Relaxed structures: amorphous Sb25Ge12Te51Se12

A learned potential made each cell by melting and quenching, and DFT then relaxed it at 0 K.

A cell of the glass, with its volume free (Ge12Sb24Se12Te50), relaxed in r2SCAN+rVV10:
98
Lattice="14.8758 0 0 0 14.8758 0 0 0 14.8758" pbc="T T T"
Se 12.778 2.518 0.089
Te 5.59 1.782 0.23
Te 8.179 2.794 0.204
Sb 5.693 5.704 0.311
Se 8.727 10.944 0.377
Te 3.221 14.133 0.567
Te 6.345 8.435 0.727
Sb 14.017 9.65 0.895
Ge 11.108 11.906 0.929
Te 14.115 12.736 1.071
Te 14.151 6.662 1.295
Sb 9.727 0.598 1.656
Se 11.823 5.746 2.014
Sb 2.025 12.075 1.977
Te 3.466 5.672 2.068
Ge 12.82 3.564 2.216
Te 8.181 5.285 2.154
Te 7.425 13.896 2.228
Sb 3.843 8.727 2.475
Te 4.702 2.393 2.798
Se 0.221 3.702 2.845
Se 12.345 9.811 2.855
Te 5.014 11.474 2.872
Ge 7.546 7.731 3.104
Se 14.8 0.313 3.465
Te 10.733 13.217 3.593
Te 8.816 9.991 3.655
Sb 13.345 12.189 3.774
Ge 6.452 0.722 3.94
Se 11.736 2.463 4
Sb 0.848 6.553 4.096
Te 1.312 9.381 4.086
Sb 2.447 14.873 4.367
Se 8.312 2.101 4.55
Sb 6.871 4.269 4.682
Te 5.446 7.735 4.827
Sb 14.16 2.347 4.996
Te 13.22 6.183 5.368
Sb 6.057 10.478 5.365
Te 8.983 5.983 5.588
Te 2.635 2.509 5.776
Sb 10.366 8.975 5.85
Te 5.444 14.342 5.991
Te 1.121 13.257 6.263
Te 2.456 6.46 6.698
Te 11.428 11.49 6.747
Se 3.841 10.711 6.872
Te 14.832 9.789 7.06
Te 13.186 0.047 7.298
Se 6.12 3.377 7.367
Ge 2.444 8.956 7.595
Te 8.883 14.657 7.607
Ge 4.383 1.456 7.65
Te 8.34 9.404 7.809
Sb 14.301 6.699 7.896
Te 9.909 3.608 8.311
Ge 7.833 2.073 8.435
Sb 8.342 6.561 8.36
Te 2.297 14.101 8.619
Sb 0.44 1.663 8.653
Te 11.498 7.292 8.752
Te 5.496 6.962 8.921
Te 13.473 4.103 9.075
Sb 11.13 0.705 9.198
Sb 11.189 10.194 9.312
Te 5.778 11.984 9.297
Te 14.079 10.053 9.791
Te 2.346 4.044 9.912
Sb 14.215 13.133 10.076
Te 2.688 9.139 10.27
Ge 11.056 4.784 10.643
Sb 5.572 9.217 10.622
Sb 7.727 13.644 10.644
Te 6.664 1.4 10.663
Te 11.437 13.015 10.701
Te 14.084 1.057 11.159
Sb 3.253 12.283 11.22
Ge 0.16 4.025 11.501
Te 3.329 0.362 11.736
Te 8.779 5.928 11.878
Se 10.591 2.787 11.974
Te 0.135 6.777 12.042
Te 8.9 8.701 11.958
Sb 3.903 3.716 12.271
Te 12.302 6.416 12.649
Te 0.531 12.189 12.562
Te 3.968 6.579 12.888
Ge 8.914 12.174 13.11
Se 6.739 13.4 13.122
Sb 1.151 0.022 13.52
Te 4.674 11.295 13.563
Te 12.092 10.016 13.665
Te 1.784 3.411 14.105
Sb 10.949 4.177 14.119
Te 10.554 14.17 14.126
Ge 1.691 6.172 14.431
Ge 9.817 8.729 14.559
Te 2.439 9.931 14.802

A cell of the glass, with its volume free (Ge12Sb26Se12Te52), relaxed in r2SCAN+rVV10:
102
Lattice="15.03 0 0 0 15.03 0 0 0 15.03" pbc="T T T"
Te 5.974 2.007 0.106
Se 2.794 4.281 0.265
Te 14.88 8.303 0.403
Se 6.149 6.716 0.469
Sb 2.005 11.125 0.719
Ge 3.494 2.046 0.859
Te 0.013 0.546 1.175
Se 3.419 8.953 1.225
Te 11.595 10.423 1.234
Te 7.149 10.675 1.234
Sb 9.318 14.748 1.353
Sb 10.573 4.716 1.453
Sb 13.556 12.942 1.637
Te 3.757 13.35 1.648
Ge 7.954 7.529 2.089
Te 11.551 1.16 2.33
Te 12.897 8.04 2.437
Te 8.1 4.821 2.878
Te 0.687 4.779 3.094
Se 7.404 0.716 3.21
Te 0.391 11.543 3.247
Sb 3.249 6.536 3.284
Te 9.635 12.632 3.339
Te 3.592 1.789 3.464
Te 5.734 10.617 3.63
Sb 1.879 14.455 3.627
Te 5.977 7.888 4.177
Te 10.123 8.489 4.478
Sb 12.072 14.366 4.456
Te 1.825 8.497 4.792
Ge 14.569 6.827 4.946
Ge 8.482 14.481 4.858
Te 14.324 1.208 5.049
Te 12.027 4.96 5.03
Sb 12.313 10.169 5.059
Sb 1.685 3.489 5.38
Sb 9.226 3.653 5.577
Te 4.089 5.076 5.561
Te 6.616 2.158 5.667
Se 10.299 0.448 6.05
Sb 8.315 11.08 6
Te 3.371 13.741 5.952
Se 7.129 13.406 6.484
Te 8.038 6.023 6.597
Se 13.396 8.492 6.712
Ge 10.988 7.067 6.77
Sb 1.025 12.49 6.762
Sb 4.054 8.017 6.959
Ge 13.134 3.675 7.104
Te 0.263 5.359 7.18
Te 10.925 11.679 7.191
Ge 14.954 14.894 7.23
Se 4.678 10.558 7.563
Te 5.501 2.881 8.171
Te 9.891 2.875 8.438
Te 7.328 9.901 8.415
Te 1.529 1.521 8.488
Se 13.029 14.781 8.583
Te 1.836 8.23 8.786
Te 10.24 9.2 8.933
Sb 7.154 0.548 9.003
Te 11.651 4.882 9.23
Sb 7.49 4.995 9.161
Sb 13.83 10.901 9.185
Te 5.437 6.972 9.442
Te 1.427 12.192 9.603
Sb 14.008 1.995 9.743
Ge 3.397 10.195 9.905
Te 4.982 14.03 9.905
Sb 2.671 5.679 10.187
Te 9.156 13.399 10.269
Te 9.666 6.862 10.625
Te 14.086 8.513 10.639
Te 14.988 4.869 11.04
Se 12.542 12.005 11.156
Sb 6.887 12.044 11.397
Te 7.342 1.998 11.525
Te 3.492 2.925 11.46
Se 11.346 1.423 11.606
Te 0.137 0.574 11.983
Sb 11.754 9.648 11.972
Te 7.473 8.251 12.072
Te 1.527 10.018 12.342
Sb 9.248 14.973 12.628
Sb 5.192 0.471 12.68
Ge 10.982 3.74 12.684
Te 3.14 6.974 12.666
Ge 0.952 3.212 12.921
Te 8.82 10.532 13.236
Te 3.683 11.621 13.212
Sb 4.656 4.582 13.486
Se 6.832 13.553 13.579
Ge 7.781 6.015 13.656
Sb 12.971 0.859 13.826
Te 14.57 12.334 14.045
Te 13.285 3.656 14.227
Ge 13.254 10.007 14.256
Te 10.829 12.892 14.429
Sb 5.317 9.211 14.534
Sb 2.314 14.881 14.692
Te 9.47 2.73 14.753
Te 10.049 6.954 14.835

A cell of the glass, with its volume free (Ge12Sb24Se12Te50), relaxed in r2SCAN+rVV10:
98
Lattice="14.8585 0 0 0 14.8585 0 0 0 14.8585" pbc="T T T"
Te 7.863 4.994 0.116
Sb 9.884 13.066 0.396
Te 7.52 14.705 0.455
Ge 9.552 1.877 0.782
Te 2.094 10.912 0.773
Te 11.777 3.745 0.857
Te 6.01 9.4 0.931
Te 12.589 11.217 1.181
Ge 3.745 0.419 1.383
Se 4.816 2.512 1.621
Sb 3.511 8.674 2.134
Te 11.166 0.168 2.215
Te 10.042 7.651 2.24
Sb 14.31 5.258 2.266
Te 1.31 0.297 2.407
Se 14.35 7.836 2.383
Se 4.997 13.495 2.389
Te 5.667 6.281 2.61
Te 8.522 3.501 2.74
Ge 10.828 10.08 2.785
Te 8.752 11.657 2.772
Ge 6.522 1.604 3.228
Sb 2.852 12.347 3.506
Se 13.504 2.276 3.847
Sb 7.636 7.977 3.859
Te 2.039 4.541 4.045
Se 4.281 10.266 4.218
Ge 0.973 2.096 4.346
Sb 9.094 14.597 4.335
Te 0.107 10.996 4.435
Te 12.781 4.73 4.58
Te 12.22 10.03 5.049
Te 9.597 2.409 5.331
Sb 5.26 5.408 5.372
Te 5.335 2.577 5.471
Te 8.025 5.93 5.795
Te 11.671 7.326 6.02
Te 3.134 13.704 6.038
Te 11.082 13.438 6.074
Te 8.424 10.424 6.248
Se 0.967 7.48 6.46
Ge 1.483 5.147 6.631
Te 6.895 14.112 6.618
Te 1.468 1.315 6.836
Sb 0.707 12.309 6.918
Se 5.454 8.397 6.992
Sb 4.891 10.965 7.076
Ge 7.737 1.881 7.394
Sb 11.824 0.981 7.524
Te 14.671 3.484 7.697
Ge 13.736 7.717 7.689
Te 11.117 4.869 7.897
Te 3.632 4.833 8.123
Sb 8.897 12.747 8.09
Te 13.359 10.24 8.285
Te 9.312 8.941 8.431
Te 2.358 10.572 8.433
Sb 3.696 7.649 8.773
Te 9.654 0.763 9.278
Se 7.12 3.899 9.268
Te 13.676 14.725 9.383
Sb 4.798 1.49 9.465
Te 6.238 11.577 9.632
Sb 9.138 5.812 9.651
Sb 13.388 6.03 9.773
Te 2.768 14.459 9.947
Ge 7.217 9.192 10.019
Se 5.782 7.255 10.42
Te 0.856 7.6 10.732
Te 11.431 7.666 10.974
Te 6.657 0.044 11.104
Sb 13.56 9.969 11.117
Te 11.12 11.716 11.074
Te 0.953 11.931 11.266
Ge 12.391 13.894 11.54
Te 13.818 3.042 11.715
Te 3.857 3.135 11.667
Te 10.007 3.74 11.655
Sb 7.215 4.25 11.988
Se 4.389 9.926 12.303
Sb 1.859 1.084 12.49
Te 8.29 9.232 12.461
Sb 1.036 4.98 12.767
Te 10.799 0.512 13.047
Te 7.717 11.874 13.115
Sb 6.08 1.799 13.195
Ge 5.652 7.937 13.242
Te 14.408 13.427 13.218
Sb 1.775 9.082 13.336
Sb 10.438 5.544 13.913
Se 13.785 6.01 13.908
Se 3.612 14.56 13.95
Te 12.164 9.263 14.131
Sb 13.388 1.833 14.202
Sb 4.921 11.564 14.308
Te 3.04 6.741 14.378
Ge 14.468 8.129 14.809
Te 1.35 3.02 14.855

A cell of the glass, with its volume free (Ge12Sb26Se12Te52), relaxed in r2SCAN+rVV10:
102
Lattice="15.0937 0 0 0 15.0937 0 0 0 15.0937" pbc="T T T"
Te 5.385 12.576 0.314
Ge 9.403 13.129 0.307
Te 6.559 8.042 0.507
Sb 12 13.616 0.802
Te 4.753 1.379 0.916
Te 1.54 8.233 0.929
Te 11.791 2.181 1.056
Se 8.419 4.336 1.123
Te 10.803 7.947 1.096
Ge 4.398 3.931 1.302
Ge 0.106 3.406 1.913
Te 13.514 5.442 1.878
Sb 2.948 12.167 2.062
Te 7.627 12.34 2.068
Te 1.367 14.608 2.08
Sb 6.408 5.315 2.523
Te 4.156 9.005 2.472
Sb 9.475 1.915 2.584
Sb 8.522 9.272 2.721
Te 15.049 11.811 2.935
Te 2.397 4.255 2.974
Sb 6.299 0.79 3.186
Sb 0.499 7.022 3.317
Se 10.625 14.8 3.678
Te 14.323 1.875 3.888
Te 13.988 9.344 3.851
Te 10.691 10.98 3.974
Se 8.748 7.033 4.265
Sb 2.326 0.764 4.506
Se 10.725 3.477 4.525
Te 6.198 10.168 4.491
Te 6.147 3.294 4.576
Ge 13.226 4.237 4.77
Te 4.644 14.114 4.769
Te 2.813 8.587 4.914
Sb 9.124 13.051 5.007
Te 4.546 6.317 5.19
Sb 1.047 11.517 5.894
Sb 11.218 1.29 6.007
Sb 6.968 7.832 5.996
Te 12.581 7.221 6.091
Te 0.526 14.393 6.194
Te 1.089 4.843 6.485
Te 8.468 1.528 6.818
Te 4.682 1.118 7.083
Se 10.635 13.387 7.22
Sb 10.768 5.399 7.426
Te 12.781 3.385 7.586
Ge 14.621 6.556 7.646
Te 9.576 9.446 7.593
Te 13.755 11.533 7.626
Se 3.13 11.984 7.589
Se 7.045 12.892 7.926
Te 1.175 8.584 8.02
Sb 3.037 6.339 8.065
Ge 8.797 14.477 8.277
Ge 2.127 14.09 8.489
Te 7.742 5.729 8.556
Te 4.737 3.518 8.715
Te 5.257 8.925 8.773
Sb 12.175 9.041 8.854
Se 0.993 2.305 9.159
Sb 5.109 13.921 9.346
Ge 15.083 12.954 9.493
Ge 7.474 3.167 9.709
Se 11.304 6.425 9.797
Te 13.287 14.876 9.784
Sb 8.6 10.596 9.95
Sb 13.909 5.667 10.127
Te 10.358 2.3 10.2
Sb 6.088 6.896 10.612
Sb 3.518 10.357 10.571
Te 2.027 5.812 10.73
Sb 2.842 3.122 10.786
Te 11.323 11.055 10.79
Sb 9.152 14.858 10.923
Ge 0.025 1.178 11.026
Te 14.493 8.304 11.096
Te 6.46 0.515 11.206
Se 5.288 12.049 11.385
Se 14.962 11.54 11.493
Te 8.305 8.313 11.792
Te 1.986 14.885 12.106
Te 7.321 3.973 12.412
Ge 9.865 3.319 12.563
Te 14.333 3.056 12.719
Te 4.104 8.554 12.71
Te 12.027 14.509 13.222
Te 11.437 5.232 13.312
Sb 6.447 10.052 13.508
Se 9.076 11.739 13.52
Sb 0.19 13.155 13.526
Sb 11.067 9.67 13.619
Te 13.538 7.89 13.663
Ge 10.509 1.408 14.031
Te 3.859 4.944 14.043
Te 1.325 5.903 14.427
Te 2.44 11.587 14.41
Sb 9.038 6.357 14.589
Te 8.273 0.37 14.932
Te 0.521 1.797 14.931
Te 13.036 11.107 15.052

A cell of the glass, with its volume free (Ge12Sb24Se12Te50), relaxed in r2SCAN+rVV10:
98
Lattice="14.7395 0 0 0 14.7395 0 0 0 14.7395" pbc="T T T"
Te 11.607 7.118 0.107
Te 7.924 2.643 0.42
Se 0.67 1.478 0.537
Te 1.328 12.359 0.505
Sb 6.582 7.624 0.559
Sb 3.891 13.865 0.704
Te 0.515 8.851 1.035
Sb 13.3 2.812 1.142
Te 0.329 5.181 1.118
Sb 9.999 9.63 1.335
Te 4.611 9.677 1.311
Te 11.571 14.712 1.263
Te 6.39 0.107 2.319
Te 8.512 11.959 2.282
Te 3.359 2.468 2.604
Sb 13.079 7.306 2.594
Ge 0.103 11.011 2.575
Te 4.074 6.526 2.727
Se 8.032 7.927 2.93
Te 10.089 1.499 3.058
Ge 1.165 0.552 3.29
Te 7.371 3.892 3.449
Te 4.206 13.027 3.408
Sb 1.766 4.783 3.645
Te 11.313 5.357 3.817
Te 11.772 9.662 3.795
Sb 6.924 10.148 3.831
Te 13.634 13.468 3.828
Ge 5.564 2.003 3.974
Te 14.258 2.624 4.183
Te 2.269 10.922 4.317
Sb 8.498 14.154 4.707
Te 0.36 7.346 4.996
Ge 9.991 7.928 5.018
Ge 4.973 6.279 5.182
Sb 11.938 0.334 5.419
Se 2.245 0.301 5.713
Te 7.299 5.274 5.888
Se 10.485 12.996 5.971
Te 4.783 8.688 6.105
Se 8.544 9.962 6.088
Sb 12.953 5.441 6.175
Te 5.969 12.841 6.224
Sb 0.847 12.559 6.273
Te 3.323 4.593 6.455
Sb 5.618 1.025 6.616
Se 8.14 1.369 6.609
Sb 0.653 1.938 6.89
Te 14.016 10.134 7.104
Ge 1.931 6.807 7.21
Te 11.045 3.346 7.254
Ge 7.139 8.33 7.375
Te 11.501 7.577 7.453
Te 13.538 14.502 7.853
Sb 9.661 5.553 8.484
Te 2.626 12.343 8.61
Ge 6.821 12.468 8.694
Te 12.553 11.677 8.882
Te 0.245 5.697 8.97
Se 2.229 1.636 9.136
Te 2.953 8.615 9.262
Te 9.244 13.161 9.464
Sb 11.303 1.298 9.605
Te 6.732 9.994 9.573
Te 5.108 4.208 9.697
Sb 0.149 8.581 9.973
Sb 1.084 14.194 10.046
Te 5.467 14.141 10.213
Se 11.017 5.285 10.646
Se 7.645 6.934 10.591
Ge 2.614 5.908 10.768
Te 11.293 9.457 10.831
Te 8.86 2.397 10.983
Te 13.588 2.43 10.96
Ge 7.863 14.685 11.118
Sb 3.825 2.156 11.345
Te 4.298 10.198 11.474
Se 0.121 11.001 11.762
Te 11.818 13.963 11.825
Sb 6.621 4.886 12.007
Sb 9.767 7.195 12.107
Ge 9.928 11.956 12.334
Te 1.724 3.709 12.471
Te 0.8 7.261 12.478
Te 2.416 14.303 12.589
Te 4.54 6.638 13.045
Te 12.226 3.477 13.168
Sb 13.014 9.333 13.267
Sb 1.915 9.926 13.299
Se 8.178 13.891 13.365
Sb 10.226 1.074 13.592
Se 5.308 2.618 13.648
Te 8.054 9.41 13.648
Ge 14.678 14.303 13.83
Te 5.401 11.693 14.285
Te 8.863 5.172 14.49
Sb 3.506 4.393 14.629
Te 11.738 11.515 14.626

A cell of the glass, with its volume free (Ge12Sb26Se12Te52), relaxed in r2SCAN+rVV10:
102
Lattice="15.0619 0 0 0 15.0619 0 0 0 15.0619" pbc="T T T"
Te 4.223 2.416 0.059
Te 13.617 7.758 0.382
Te 2.265 7.409 0.488
Ge 8.187 11.79 0.654
Sb 14.868 0.823 0.767
Te 6.944 0.557 0.991
Te 7.494 7.466 1.078
Te 14.197 12.023 1.149
Ge 4.403 9.249 1.312
Te 10.709 10.698 1.334
Se 10.176 4.995 1.533
Te 2.728 0.629 1.659
Sb 4.061 5.415 1.666
Te 2.664 11.334 1.928
Sb 10.586 2.445 2.043
Te 13.371 3.127 2.044
Te 8.859 13.969 2.237
Sb 4.995 12.815 2.466
Ge 8.239 5.544 2.802
Te 6.758 10.599 2.796
Te 1.701 4.296 2.866
Te 6.626 3.546 2.974
Sb 14.849 14.058 3.105
Ge 9.677 8.957 3.201
Te 12.054 7.448 3.302
Se 12.326 14.71 3.648
Se 0.557 8.676 3.745
Te 4.436 7.143 4.016
Sb 2.985 2.038 4.21
Sb 13.321 9.517 4.745
Sb 2.264 10.281 4.949
Sb 7.885 1.039 5.142
Sb 13.419 2.279 5.096
Te 8.458 6.646 5.135
Se 10.843 3.282 5.202
Sb 1.881 6.198 5.21
Te 10.26 10.829 5.176
Se 1.017 0.974 5.362
Te 5.412 14.61 5.35
Se 5.763 9.782 5.704
Sb 6.033 5.08 5.755
Sb 7.587 11.67 5.998
Sb 11.899 13.735 6.095
Te 0.253 11.903 6.177
Sb 11.665 5.594 6.261
Te 14.352 4.624 6.438
Se 9.377 14.449 6.682
Te 3.147 4.163 6.871
Se 13.268 8.261 7.057
Te 7.225 2.673 7.424
Te 2.408 8.419 7.404
Te 13.057 0.793 7.708
Ge 5.03 8.784 7.724
Sb 11.079 9.456 8.007
Te 4.739 14.112 8.013
Sb 10.414 2.214 8.078
Te 6.283 6.563 8.279
Te 12.723 11.662 8.707
Te 1.647 12.281 8.716
Te 8.1 11.211 8.756
Sb 4.393 1.825 8.932
Te 11.21 4.778 9.017
Ge 3.28 5.895 9.044
Sb 7.672 14.752 9.646
Te 5.617 10.191 9.823
Sb 0.439 9.966 9.89
Te 0.601 5.451 9.997
Te 1.611 1.094 10.266
Se 11.864 8.442 10.462
Te 9.939 1.028 10.713
Sb 9.158 7.565 10.808
Te 11.215 12.6 10.9
Se 5.932 1.248 10.983
Te 3.948 4.159 11.07
Sb 6.736 4.222 11.127
Te 3.672 12.809 11.055
Te 2.85 8.963 11.218
Ge 0.553 3.282 11.408
Te 13.171 2.597 11.905
Te 7.137 12.97 11.855
Te 6.428 7.002 12.084
Ge 11.321 10.157 12.139
Se 8.865 9.685 12.241
Sb 14.187 13.648 12.273
Te 14.52 10.822 12.448
Sb 3.121 0.113 12.534
Te 14.351 7.194 12.721
Te 10.209 5.739 12.756
Ge 1.995 6.492 12.9
Ge 2.809 10.983 13.07
Te 9.422 13.328 13.388
Ge 8.334 0.927 13.571
Sb 13.444 4.622 13.941
Se 1.242 13.973 13.92
Te 6.92 3.587 13.96
Te 1.167 3.832 13.973
Ge 7.904 6.017 14.002
Te 5.312 10.297 13.993
Te 10.726 1.875 14.368
Sb 11.047 8.637 14.455
Te 12.652 13.827 14.746
Te 5.618 13.257 14.796
